Relaxed crystal structures

Ba3Nb16O23 (Cmmm), relaxed in r2SCAN:
{"group": "Cmmm", "cell": {"a": 12.492, "b": 20.965, "c": 4.167}, "sites": [["Ba", "2a", 0, 0, 0], ["Ba", "4i", 0, 0.201, 0], ["Nb", "4h", 0.3274, 0, 0.5], ["Nb", "4j", 0, 0.3989, 0.5], ["Nb", "8p", 0.1711, 0.3983, 0], ["Nb", "8q", 0.1667, 0.3048, 0.5], ["Nb", "8q", 0.169, 0.101, 0.5], ["O", "2c", 0.5, 0, 0.5], ["O", "4g", 0.334, 0, 0], ["O", "4h", 0.1596, 0, 0.5], ["O", "4i", 0, 0.4035, 0], ["O", "4j", 0, 0.1032, 0.5], ["O", "4j", 0, 0.2988, 0.5], ["O", "8p", 0.1598, 0.3005, 0], ["O", "8p", 0.1615, 0.0993, 0], ["O", "8q", 0.1665, 0.1996, 0.5]]}

CuNb3O8 (P21/c), relaxed in r2SCAN:
{"group": "P2_1/c", "cell": {"a": 7.523, "b": 5.047, "c": 15.314, "beta": 107.35}, "sites": [["Cu", "4e", 0.2409, 0.244, 0.0801], ["Nb", "4e", 0.0164, 0.7448, 0.1645], ["Nb", "4e", 0.2478, 0.7494, 0.4242], ["Nb", "4e", 0.4911, 0.2378, 0.3324], ["O", "4e", 0.0032, 0.0692, 0.0987], ["O", "4e", 0.0849, 0.581, 0.7844], ["O", "4e", 0.1475, 0.0734, 0.4527], ["O", "4e", 0.2349, 0.6025, 0.1549], ["O", "4e", 0.2782, 0.0781, 0.8452], ["O", "4e", 0.3507, 0.6028, 0.5387], ["O", "4e", 0.416, 0.0724, 0.2182], ["O", "4e", 0.4585, 0.5737, 0.8995]]}
